Relaxed surfaces of PtNi2Co3 (P-1)

Miller indices refer to the conventional cell with roughly a = 4.4 Å, b = 4.4 Å, c = 8.2 Å, alpha = 89.7°, beta = 89.6°, gamma = 119.8°. A slab's termination, or an adsorbate's site, needn't be the most stable one. Unless it was free, the lattice is the bulk crystal's, which may come from another functional.

A (001) slab (12 Co, 8 Ni and 4 Pt atoms, net moment 30.2 μB), relaxed in r2SCAN:
24
Lattice="4.4058 0 0 2.2159 3.8305 0 0 0 28.4732" pbc="T T F"
Pt 4.8 0.69 7.076
Ni 2.606 1.974 7.171
Co 4.817 3.239 7.189
Ni 1.868 0.707 9.147
Co 4.06 2.003 9.145
Co 6.255 3.232 9.172
Co 4.762 0.761 11.08
Co 2.561 1.964 11.099
Ni 4.729 3.28 11.109
Co 1.832 0.759 13.131
Ni 4.028 2.035 13.146
Pt 6.233 3.295 13.149
Pt 4.796 0.834 15.324
Ni 2.595 2.093 15.327
Co 4.79 3.37 15.343
Ni 1.894 0.849 17.364
Co 4.061 2.164 17.375
Co 6.266 3.368 17.393
Co 4.774 0.897 19.301
Co 2.562 2.125 19.328
Ni 4.755 3.422 19.326
Co 1.806 0.89 21.285
Ni 4.017 2.155 21.302
Pt 6.228 3.439 21.397
